Relaxed structures: amorphous Si83Y17 oxynitride with 63% N

A learned potential made each cell by melting and quenching, and DFT then relaxed it at 0 K.

A cell of the glass, with its volume free (N37O21Si33Y7), relaxed in r2SCAN+rVV10:
98
Lattice="10.7622 0 0 0 10.7622 0 0 0 10.7622" pbc="T T T"
Si 6.345 0.067 0.253
N 1.808 8.692 0.43
Y 3.329 10.232 0.581
N 3.281 6.361 0.704
Y 6.454 7.211 0.675
N 7.905 0.552 0.828
N 5.699 1.615 0.886
Si 0.179 8.675 0.868
N 10.384 10.347 0.917
N 3.965 3.854 1.012
Si 4.075 2.147 1.087
N 8.521 5.99 1.071
N 5.627 9.573 1.165
O 7.957 3.235 1.456
Si 7.182 1.848 1.727
Si 7.862 4.778 1.955
N 3.228 1.166 2.143
N 6.197 5.214 2.176
Si 4.718 4.454 2.381
Si 3.008 6.821 2.422
O 3.718 8.346 2.526
N 10.635 8.656 2.631
Si 10.065 10.308 2.625
Si 5.279 8.994 2.75
N 6.365 7.675 2.972
N 10.14 1.235 3.104
N 1.554 6.499 3.187
O 4.913 3.177 3.307
N 4.057 5.736 3.33
N 7.127 1.653 3.491
O 8.217 4.796 3.532
Si 5.774 6.23 3.553
O 8.663 10.165 3.66
Si 2.88 1.226 3.788
Si 0.366 7.5 3.825
Si 8.664 1.054 4.048
O 2.154 10.521 4.111
Si 0.109 2.354 4.246
N 5.514 9.712 4.218
N 10.686 4.038 4.34
Si 5.702 2.22 4.351
N 1.797 2.383 4.369
O 9.831 6.614 4.52
Si 9.386 5.01 4.609
Y 2.005 4.661 4.689
N 4.333 1.306 4.801
Y 7.296 8.606 4.96
N 6.143 5.921 5.191
N 0.904 8.344 5.245
N 9.431 1.763 5.408
Si 4.87 10.604 5.448
Si 1.927 9.753 5.513
O 6.221 3.131 5.596
N 8.53 4.419 6.051
Si 6.828 4.57 6.056
O 3.515 9.718 6.094
O 9.009 9.184 6.26
Si 10.61 8.959 6.478
Si 8.859 2.778 6.625
N 6.004 0.061 6.678
N 0.851 10.322 6.715
Si 5.559 6.539 6.758
N 1.522 5.043 7.028
O 3.898 6.5 7.035
N 6.264 8.012 7.034
N 6.207 5.139 7.548
N 10.107 3.095 7.846
O 10.422 8.017 7.828
N 7.792 2.083 7.886
Si 0.186 4.565 7.9
Si 6.336 1.03 8.024
Si 2.696 5.839 7.975
O 2.229 2.236 8.127
Y 4.627 9.238 8.06
Y 0.525 0.988 8.279
Y 8.078 8.851 8.316
O 4.981 1.951 8.369
Si 3.474 1.536 8.832
N 2.02 7.126 8.919
O 3.147 10.682 8.907
Si 8.767 2.915 9.106
O 3.311 4.83 9.133
Si 6.888 5.355 9.081
N 10.404 5.609 9.069
Si 0.316 7.199 9.084
O 9.434 10.442 9.214
N 6.371 10.549 9.309
N 7.686 6.875 9.421
N 8.122 4.347 9.61
O 4.219 8.292 9.985
O 9.673 1.984 10.15
O 5.566 5.463 10.168
Si 9.065 6.094 10.243
Si 2.789 7.609 10.382
O 3.331 1.733 10.453
N 10.209 7.61 10.49
Si 3.993 5.063 10.585
Si 9.32 0.421 10.667

A cell of the glass, with its volume free (N37O23Si34Y7), relaxed in r2SCAN+rVV10:
101
Lattice="10.704 0 0 0 10.704 0 0 0 10.704" pbc="T T T"
O 6.319 4.592 0.173
N 2.266 2.751 0.275
O 10.419 3.535 0.309
Si 2.919 4.362 0.663
O 9.905 9.327 0.665
N 0.381 0.716 0.822
Si 0.765 2.338 0.886
Si 0.087 5.139 0.87
Si 4.262 7.192 0.862
Si 3.605 1.916 1.045
N 3.567 8.686 0.958
N 7.685 6.731 1.326
N 8.335 0.625 1.415
N 4.236 3.541 1.396
O 1.602 4.987 1.416
Si 5.892 3.809 1.533
O 6.436 2.324 1.59
Si 9.814 10.665 1.795
O 9.848 5.316 2.145
N 4.865 6.743 2.501
Y 9.32 7.763 2.533
N 3.429 1.204 2.594
Si 7.323 1.319 2.56
O 0.851 2.434 2.597
Si 6.659 6.361 2.612
O 0.642 7.518 2.651
O 6.611 4.686 2.761
N 6.188 0.215 3.205
N 9.859 10.115 3.376
Si 2.05 1.645 3.51
O 7.988 2.391 3.675
Y 9.867 3.698 3.708
Si 4.738 0.87 3.759
O 2.331 6.053 3.896
Si 3.926 6.134 3.854
N 7.253 7.274 3.915
Y 5.507 8.891 3.915
O 4.49 4.658 4.127
Si 1.296 7.33 4.079
O 2.298 8.541 4.41
N 1.554 0.339 4.458
O 5.099 2.318 4.527
O 2.534 2.854 4.488
Si 10.565 0.173 4.692
N 4.164 10.442 4.874
O 10.415 1.824 5.005
Si 3.929 3.413 5.013
O 4.34 7.083 5.131
Y 6.851 3.769 5.165
N 8.8 5.289 5.185
Si 2.604 9.925 5.181
Si 7.772 6.646 5.446
N 0.145 7.171 5.396
N 0.447 4.161 5.526
Si 10.332 5.533 6.009
N 10.277 10.146 6.221
Si 0.409 2.694 6.35
N 6.464 5.906 6.287
N 8.384 8.063 6.303
Si 10.073 8.418 6.433
Si 5.217 7.015 6.522
N 5.652 8.759 6.532
N 4.211 3.847 6.57
N 2.679 9.54 6.899
O 1.886 2.432 7.163
Si 7.29 9.069 7.209
N 7.806 0.086 7.255
N 7.113 2.955 7.28
Si 4.371 9.833 7.295
Si 9.567 0.477 7.512
N 9.99 2.147 7.508
N 5.036 0.696 7.579
Si 6.703 1.349 7.614
Si 3.113 3.34 7.712
N 10.281 5.524 7.719
N 0.005 8.279 8.016
N 4.658 6.655 8.121
Si 1.705 8.801 8.209
Y 5.868 4.53 8.272
O 2.586 4.657 8.511
Y 9.192 3.878 8.698
Si 0.299 6.686 8.692
N 1.977 7.155 8.669
N 7.055 8.597 8.81
O 4.206 2.802 8.927
Si 3.209 6.106 8.981
N 4.303 9.223 8.974
Si 5.503 8.012 9.116
N 9.755 10.685 9.119
Si 4.826 1.286 9.204
O 7.689 5.604 9.234
O 6.502 1.404 9.389
N 1.751 9.797 9.651
Y 7.848 10.292 10.131
Si 0.225 10.273 10.239
O 10.613 6.104 10.261
Si 3.381 9.723 10.385
N 4.077 0.679 10.6
N 3.53 5.8 10.641
Si 7.006 6.131 10.626
N 5.667 7.218 10.567

A cell of the glass, with its volume free (N37O21Si33Y7), relaxed in r2SCAN+rVV10:
98
Lattice="10.741 0 0 0 10.741 0 0 0 10.741" pbc="T T T"
Si 7.123 6.903 0.046
N 3.895 1.196 0.231
Si 4.387 5.436 0.508
N 4.339 3.738 0.608
Si 1.719 6.782 0.562
N 6.436 10.72 0.57
Si 10.502 1.793 0.827
Y 8.549 9.559 0.94
N 8.594 1.726 1.209
O 0.796 0.56 1.254
Si 5.028 0.565 1.393
N 1.67 8.253 1.367
N 0.562 3.024 1.59
N 9.803 5.371 1.561
O 1.692 5.471 1.584
N 7.421 6.786 1.798
Si 5.221 3.363 2.099
O 9.784 7.988 2.087
Y 2.388 1.795 2.169
N 5.899 1.798 2.238
Si 0.442 4.544 2.226
N 4.697 5.737 2.192
N 6.792 4.073 2.275
N 3.824 10.561 2.274
Si 7.502 2.473 2.506
Si 8.989 6.575 2.47
Si 6.39 5.716 2.723
Si 0.62 8.334 2.678
O 0.218 9.769 3.296
N 4.004 3.386 3.447
Si 3.776 5.091 3.463
N 0.528 4.557 3.897
Si 3.629 10.36 3.892
O 7.994 2.265 4.04
N 1.036 7.333 4.014
N 9.169 6.327 4.131
O 3.465 8.773 4.2
N 2.127 0.478 4.41
N 6.39 5.977 4.361
Si 0.091 6.031 4.65
N 3.352 6.004 4.686
Si 0.597 10.51 4.685
Si 2.588 7.5 4.794
N 4.497 0.714 4.968
Si 4.51 2.497 5.04
N 10.219 0.943 5.087
Si 7.867 5.773 5.151
Y 10.507 3.129 5.448
Si 7.368 2.715 5.59
N 5.807 3.236 5.68
O 8.948 9.333 5.737
N 8.345 4.184 5.815
Si 3.014 0.856 5.903
O 0.831 9.467 5.923
Si 9.182 0.203 6.171
N 3.062 2.534 6.158
O 0.136 5.722 6.28
Y 5.032 6.278 6.294
N 2.651 7.711 6.448
N 7.716 1.136 6.531
N 7.768 6.777 6.571
Si 8.464 8.289 6.932
Si 1.953 9.113 7.079
O 2.776 10.573 7.131
O 3.714 4.893 7.306
O 10.029 0.104 7.606
O 10.032 3.129 7.572
Si 3.131 3.419 7.656
Y 9.139 5.271 7.688
O 7.522 9.374 7.682
Si 7.194 0.221 7.956
O 9.684 7.792 8.011
Y 2.124 6.219 8.072
O 4.533 7.242 8.164
N 1.71 3.78 8.481
O 4.213 2.702 8.643
N 1.543 8.675 8.674
O 5.771 10.687 8.715
Si 0.238 3.132 8.895
Si 9.837 0.341 9.184
Si 10.727 8.315 9.231
N 8.169 0.715 9.339
O 10.106 4.308 9.733
Si 4.47 7.384 9.738
N 10.694 1.701 9.824
O 8.384 6.064 10.049
Si 5.922 9.622 10.038
N 0.319 6.777 10.139
N 10.141 9.655 10.094
Si 4.632 2.489 10.166
O 6.306 2.474 10.165
N 7.208 8.49 10.285
N 4.413 8.948 10.316
N 5.631 6.234 10.409
N 3.151 6.378 10.414
Si 9.861 5.628 10.633
Si 7.366 1.362 10.678
Y 2.397 9.976 10.739

A cell of the glass, with its volume free (N36O21Si33Y6), relaxed in r2SCAN+rVV10:
96
Lattice="10.3542 0 0 0 10.3542 0 0 0 10.3542" pbc="T T T"
Si 4.177 0.786 0.176
N 2.245 8.406 0.317
O 7.083 0.572 0.537
O 0 9.88 0.49
N 2.541 0.811 0.736
Si 6.802 2.246 0.671
N 4.339 6.674 0.758
Si 3.862 8.413 0.916
N 5.091 2.027 1.044
O 0.282 2.304 1.066
N 6.961 6.039 1.065
N 9.844 5.001 1.276
Si 4.232 3.51 1.359
Y 1.67 6.395 1.504
N 8.171 8.839 1.616
Si 1.743 1.963 1.728
N 7.868 2.915 1.78
Si 9.524 3.38 1.754
N 5.245 9.173 1.835
Si 5.546 6.112 1.917
Si 6.808 9.836 1.853
Si 9.754 9.289 2.01
N 2.725 3.371 2.108
O 5.132 4.531 2.348
Y 8.626 6.492 2.509
N 0.216 7.907 2.564
O 3.294 7.98 2.617
N 9.789 0.055 3.335
N 1.888 1.381 3.336
O 10.189 3.369 3.273
Si 4.71 8.465 3.299
N 6.83 0.342 3.358
N 5.693 7.002 3.448
Si 3.013 2.645 3.744
N 4.592 2.14 3.823
Y 6.536 3.32 4.022
Si 8.34 0.531 4.116
Si 0.818 7.784 4.189
Si 0.916 0.376 4.313
N 1.306 6.181 4.266
Si 5.383 0.773 4.435
O 8.42 2.145 4.537
N 7.815 5.486 4.545
N 4.532 9.626 4.534
Si 9.98 2.699 4.726
N 1.697 9.226 4.75
Si 6.444 6.508 4.934
N 2.598 3.709 5.03
O 9.875 7.962 5.239
Si 1.355 4.934 5.358
N 0.376 1.419 5.525
Si 3.214 9.16 5.568
O 8.202 10.18 5.625
N 6.13 1.584 5.731
O 5.439 5.438 5.721
N 10.09 4.053 5.754
Si 8.649 5.003 6.006
N 6.742 7.683 6.079
O 3.672 7.797 6.237
Si 7.651 8.924 6.593
Si 3.098 3.748 6.689
Si 7.183 0.958 6.827
Si 10.026 7.565 6.806
O 3.379 10.242 6.839
O 9.312 6.149 6.935
N 7.452 4.236 7.025
N 1.979 5.015 7.013
Si 5.889 4.913 7.215
O 2.427 2.343 7.343
N 4.628 3.777 7.467
O 1.109 7.531 7.517
O 9.043 8.662 7.528
N 8.397 1.702 7.725
Y 0.202 2.378 7.66
N 6.739 9.901 7.653
Y 5.066 8.294 7.867
Si 2.944 0.925 7.976
Si 1.819 6.211 8.245
Si 7.961 3.229 8.396
O 3.399 6.577 8.638
N 5.882 5.887 8.694
O 1.59 0.297 8.75
N 4.197 1.47 8.957
Si 4.908 3.016 9
N 9.406 3.77 9.057
N 6.602 2.956 9.429
O 8.735 6.383 9.518
O 6.779 8.092 9.522
Y 8.259 9.614 9.505
N 1.071 5.764 9.661
Si 4.396 5.762 9.652
Si 7.143 6.539 9.826
Si 9.859 5.179 9.899
O 4.394 9.557 9.979
N 4.143 4.143 10.106
Si 1.612 9.898 10.337

A cell of the glass, with its volume free (N37O21Si33Y7), relaxed in r2SCAN+rVV10:
98
Lattice="10.5146 0 0 0 10.5146 0 0 0 10.5146" pbc="T T T"
Y 3.907 1.02 0.065
N 4.824 9.392 0.068
N 9.784 4.327 0.183
O 2.889 7.479 0.246
N 1.48 0.66 0.328
Si 9.097 5.867 0.678
N 7.427 5.519 0.945
Si 9.325 2.8 0.973
Si 6.747 3.966 1.062
Si 4.116 8.266 1.118
O 2.9 5.184 1.476
O 7.178 8.084 1.507
Y 1.199 8.894 1.538
N 7.336 0.089 1.569
O 9.749 9.518 1.67
Si 1.318 1.475 1.836
O 5.177 1.724 1.824
O 2.862 2.148 1.821
N 7.783 2.874 1.84
O 5.325 4.344 1.808
N 4.925 6.874 1.752
Si 6.579 6.62 1.89
N 10.424 2.286 2.091
O 9.563 6.68 2.084
Si 6.782 1.502 2.292
N 3.35 9.13 2.346
Si 4.212 5.439 2.379
Si 7.028 9.332 2.598
O 1.245 0.35 3.064
Si 3.932 2.239 3.117
Y 9.316 0.561 3.297
O 6.821 6.315 3.461
Si 9.479 7.566 3.484
O 0.491 8.077 3.739
N 8.287 8.879 3.78
N 5.769 9.106 3.777
Si 4.1 9.609 3.798
N 7.048 1.128 3.96
N 5.189 3.077 4.01
N 4.133 0.817 4.071
O 2.515 2.879 4.12
N 3.863 5.341 4.073
Si 5.643 1.598 4.727
O 9.076 6.485 4.675
Si 7.47 6.223 4.943
Si 2.638 4.318 4.952
Si 5.066 4.417 5.019
Si 6.995 9.02 4.982
Y 1.882 0.785 5.152
N 3.206 9.235 5.206
O 9.629 1.074 5.396
N 1.268 5.178 5.352
Y 1.762 7.369 5.42
N 6.545 4.976 5.664
N 8.966 4.045 5.853
N 7.022 7.578 5.938
N 3.849 4.002 6.232
Si 9.321 2.377 6.334
Si 0.065 4.506 6.347
N 5.437 1.712 6.435
N 7.203 9.988 6.406
N 0.467 2.851 6.58
Si 3.389 8.986 6.913
Si 7.607 4.245 6.998
O 3.741 7.368 6.966
Si 4.017 2.51 7.105
N 2.698 1.501 7.172
N 1.664 8.901 7.231
Si 6.006 0.362 7.257
Si 7.705 8.53 7.269
N 9.407 8.245 7.55
N 8.11 2.606 7.655
Y 5.529 6.441 7.68
Si 1.229 2.005 7.789
O 7.971 5.789 7.751
N 4.649 9.846 7.771
O 6.085 4.27 7.859
N 10.475 5.303 7.924
Si 0.266 9.369 7.984
N 0.239 0.63 8.117
Si 9.351 6.564 8.344
N 6.79 8.251 8.71
O 4.275 2.678 8.787
N 6.588 0.514 8.914
O 1.1 2.977 9.132
Si 5.653 9.447 9.149
Si 7.625 1.924 9.204
Si 5.285 3.929 9.222
Si 0.46 4.484 9.394
N 4.467 5.346 9.602
O 0 9.422 9.69
Si 0.09 0.646 9.837
O 1.678 5.434 9.812
N 9.344 6.964 9.966
N 6.54 3.12 10.083
N 9.104 1.545 10.193
Si 3.076 5.821 10.461
Y 8.436 9.135 10.486

A cell of the glass, with its volume free (N37O23Si34Y7), relaxed in r2SCAN+rVV10:
101
Lattice="10.7572 0 0 0 10.7572 0 0 0 10.7572" pbc="T T T"
Si 3.674 9.737 0.127
N 0.868 7.71 0.221
Si 5.771 1.053 0.343
Si 10.524 2.715 0.339
N 2.52 5.73 0.448
Si 5.236 7.086 0.375
Si 8.123 7.685 0.413
Y 4.501 3.997 0.545
Si 0.738 5.56 0.544
O 0.779 3.92 0.659
N 8.04 5.914 0.672
O 6.535 8.084 0.828
N 7.402 0.972 1.009
N 4.739 1.613 1.547
N 10.498 1.782 1.709
Si 0.018 7.827 1.746
N 9.102 8.255 1.673
N 3.238 9.927 1.807
Y 9.327 10.661 1.815
N 4.826 6.419 1.908
Si 7.631 5.054 2.104
Si 3.155 6.043 2.074
N 0.217 6.106 2.107
N 6.208 4.082 2.184
Si 3.995 0.497 2.553
N 8.99 4.155 2.628
O 2.502 7.328 2.771
N 3.541 4.615 2.933
N 0.652 9.097 2.859
Si 9.842 2.686 2.981
Si 2.42 8.934 3.018
Y 6.614 2.099 3.09
Si 5.296 5.229 3.196
Si 10.258 5.13 3.28
Y 7.15 8.425 3.271
O 5.352 10.333 3.33
N 7.068 6.124 3.391
O 3.161 1.266 3.671
N 8.795 1.632 3.734
O 0.322 3.673 3.749
N 8.862 9.691 3.869
Y 2.576 3.154 4.354
Si 10.539 9.299 4.378
N 9.617 6.066 4.485
N 3.116 9.161 4.56
Si 8.894 0.376 4.831
Si 4.657 9.736 4.781
O 5.272 5.076 4.895
Si 7.942 6.008 4.858
N 10.528 0.003 5.319
N 6.075 2.59 5.261
O 5.709 8.546 5.322
N 0.323 8.155 5.516
O 4.945 0.232 5.692
N 8.027 7.573 5.697
Si 9.853 7.094 5.837
O 7.625 0.461 5.862
Si 6.137 4.11 5.967
N 7.74 4.787 6.012
Si 6.157 1.192 6.164
O 3.17 3.302 6.383
Y 2.462 8.179 6.637
Si 6.672 8.114 6.676
Si 10.695 10.557 7
O 10.574 1.363 7.34
N 9.982 6.228 7.25
Si 8.838 4.98 7.386
O 5.975 6.833 7.435
N 5.739 4.138 7.66
N 1.181 9.686 7.716
O 9.414 9.708 7.659
N 5.702 1.229 7.815
Si 2.739 2.832 7.84
O 9.513 3.552 7.804
N 3.872 9.615 7.833
O 2.507 1.246 7.924
N 6.711 9.419 7.861
O 1.322 3.551 8.162
Si 10.744 2.63 8.273
Si 5.298 10.33 8.395
Si 2.514 10.463 8.4
Si 6.193 5.601 8.549
Si 5.438 2.72 8.568
O 2.08 7.127 8.699
Si 8.17 9.79 8.745
N 7.887 5.329 8.78
Y 10.601 7.8 8.812
O 3.853 3.054 9.081
O 8.224 0.627 9.306
O 0.16 1.924 9.743
N 8.586 8.504 9.771
N 5.41 5.805 10.027
O 2.412 10.341 10.041
N 6.206 2.496 10.099
O 10.292 5.604 10.079
Si 8.731 4.957 10.197
N 5.097 10.538 10.181
Si 7.851 1.907 10.348
Si 2.418 7.239 10.292
N 8.906 3.256 10.582
N 3.879 8.063 10.648
